Relaxed structures: P63mc CdSe(0001)A on Fm-3m PbSe(111)

4 cells of CdSe(0001)A on 4 of PbSe(111), with [1-210] along [10-1]; the film is strained by +0.4% and +0.4% in the plane and −0.3% along its normal. The learned potential PET-MAD placed the film on the substrate, for up to three pairs of terminations. DFT then relaxed up to 6 Å on each side of the interface, with the rest of the substrate held and the rest of the film rigid, and the same atoms of each slab alone.

The interface (28 Cd, 28 Pb and 56 Se atoms), relaxed in r2SCAN+rVV10:
112
Lattice="-8.6904 0 0 4.3452 -7.5261 0 0 0 64" pbc="T T F"
Pb -0.105 -5.079 7.167
Pb -2.277 -1.316 7.167
Se 2.083 -6.323 8.543
Se -0.09 -2.56 8.543
Se -2.109 -6.227 8.662
Se -4.281 -2.464 8.662
Pb -2.231 -3.79 10.342
Pb -4.404 -0.027 10.342
Pb 2.162 -3.775 10.479
Pb -0.011 -0.012 10.479
Se -4.397 -5.048 12.168
Se 0.054 -4.984 12.235
Se -6.569 -1.284 12.168
Se -2.119 -1.221 12.235
Pb -2.173 -6.272 13.978
Pb 2.173 -6.272 13.978
Pb -4.345 -2.509 13.978
Pb 0 -2.509 13.978
Se -2.173 -3.763 15.752
Se 2.173 -3.763 15.752
Se -4.345 0 15.752
Se 0 0 15.752
Pb -4.345 -5.017 17.525
Pb 0 -5.017 17.525
Pb -6.518 -1.254 17.525
Pb -2.173 -1.254 17.525
Se -2.173 -6.272 19.299
Se 2.173 -6.272 19.299
Se -4.345 -2.509 19.299
Se 0 -2.509 19.299
Pb -2.173 -3.763 21.073
Pb 2.173 -3.763 21.073
Pb -4.345 0 21.073
Pb 0 0 21.073
Se -4.345 -5.017 22.847
Se 0 -5.017 22.847
Se -6.518 -1.254 22.847
Se -2.173 -1.254 22.847
Pb -2.173 -6.272 24.621
Pb 2.173 -6.272 24.621
Pb -4.345 -2.509 24.621
Pb 0 -2.509 24.621
Se -2.181 -3.812 26.343
Se -4.303 -7.516 26.386
Se -4.393 -0.008 26.352
Se -6.461 -3.72 26.488
Pb -6.504 -1.181 28.13
Pb -4.313 -4.884 28.158
Pb -2.138 -1.229 28.187
Pb 0.07 -4.963 28.268
Se 2.25 -6.338 29.812
Se -0.057 -2.465 29.858
Se -4.289 -2.466 29.988
Se -2.007 -6.202 30.253
Pb -2.084 -3.575 31.362
Pb 0.323 -7.185 31.54
Se 1.016 -4.401 32.652
Cd 2.87 -5.004 34.361
Cd -0.874 -4.831 34.408
Cd -7.695 -0.914 35.162
Se -3.361 -5.849 35.287
Cd -3.432 -1.193 35.339
Se -5.644 -2.477 35.553
Se -1.145 -2.371 35.574
Se 0.948 -6.228 35.826
Cd -3.387 -6.062 38.069
Cd -5.568 -2.351 38.231
Cd -1.202 -2.348 38.249
Cd 0.962 -6.092 38.402
Se -5.556 -4.847 39.091
Se -1.21 -4.847 39.091
Se -7.728 -1.084 39.091
Se -3.383 -1.084 39.091
Cd -5.557 -4.85 41.748
Cd -1.212 -4.85 41.748
Cd -7.73 -1.087 41.748
Cd -3.385 -1.087 41.748
Se -3.385 -6.105 42.608
Se 0.961 -6.105 42.608
Se -5.557 -2.341 42.608
Se -1.212 -2.341 42.608
Cd -3.383 -6.102 45.264
Cd 0.962 -6.102 45.264
Cd -5.556 -2.339 45.264
Cd -1.21 -2.339 45.264
Se -5.556 -4.847 46.12
Se -1.21 -4.847 46.12
Se -7.728 -1.084 46.12
Se -3.383 -1.084 46.12
Cd -5.557 -4.85 48.777
Cd -1.212 -4.85 48.777
Cd -7.73 -1.087 48.777
Cd -3.385 -1.087 48.777
Se -3.385 -6.105 49.637
Se 0.961 -6.105 49.637
Se -5.557 -2.341 49.637
Se -1.212 -2.341 49.637
Cd -3.385 -6.1 52.294
Cd 0.959 -6.104 52.287
Cd -5.557 -2.333 52.286
Cd -1.218 -2.335 52.287
Se -3.387 -1.083 53.098
Se -5.558 -4.846 53.16
Se -1.214 -4.846 53.165
Se -7.733 -1.082 53.166
Cd -6.001 -4.59 55.751
Cd -0.774 -4.587 55.758
Cd -7.735 -1.594 55.76
Cd -3.392 -1.078 55.758
Se 0.958 -6.159 56.826
Se -5.505 -2.307 56.829
Se -1.275 -2.304 56.826

The strained slab of P63mc CdSe(0001)A alone (28 Cd and 28 Se atoms), relaxed in r2SCAN+rVV10:
56
Lattice="-8.6904 0 0 4.3452 -7.5261 0 0 0 38.4" pbc="T T F"
Se 0.99 -4.366 7.073
Cd -0.816 -4.921 8.813
Cd 2.795 -4.934 8.808
Cd -7.708 -0.924 9.687
Se -3.368 -5.851 9.755
Cd -3.366 -1.227 10.023
Se -5.621 -2.456 10.075
Se -1.107 -2.451 10.082
Se 0.982 -6.24 10.326
Cd -3.377 -6.051 12.524
Cd -5.567 -2.354 12.734
Cd -1.185 -2.354 12.738
Cd 0.969 -6.083 12.891
Se -5.547 -4.847 13.591
Se -1.202 -4.847 13.591
Se -7.72 -1.084 13.591
Se -3.375 -1.084 13.591
Cd -5.549 -4.85 16.247
Cd -1.204 -4.85 16.247
Cd -7.722 -1.087 16.247
Cd -3.376 -1.087 16.247
Se -3.376 -6.104 17.107
Se 0.969 -6.104 17.107
Se -5.549 -2.341 17.107
Se -1.204 -2.341 17.107
Cd -3.374 -6.101 19.764
Cd 0.971 -6.101 19.764
Cd -5.547 -2.338 19.764
Cd -1.202 -2.338 19.764
Se -5.547 -4.847 20.619
Se -1.202 -4.847 20.619
Se -7.72 -1.084 20.619
Se -3.375 -1.084 20.619
Cd -5.549 -4.85 23.276
Cd -1.204 -4.85 23.276
Cd -7.722 -1.087 23.276
Cd -3.376 -1.087 23.276
Se -3.376 -6.104 24.136
Se 0.969 -6.104 24.136
Se -5.549 -2.341 24.136
Se -1.204 -2.341 24.136
Cd -3.377 -6.1 26.793
Cd 0.967 -6.104 26.786
Cd -5.548 -2.332 26.785
Cd -1.21 -2.334 26.786
Se -3.379 -1.082 27.597
Se -5.55 -4.845 27.659
Se -1.206 -4.846 27.665
Se -7.725 -1.082 27.665
Cd -5.993 -4.59 30.25
Cd -0.766 -4.587 30.257
Cd -7.726 -1.594 30.26
Cd -3.384 -1.078 30.257
Se 0.966 -6.158 31.325
Se -5.497 -2.307 31.328
Se -1.266 -2.304 31.325
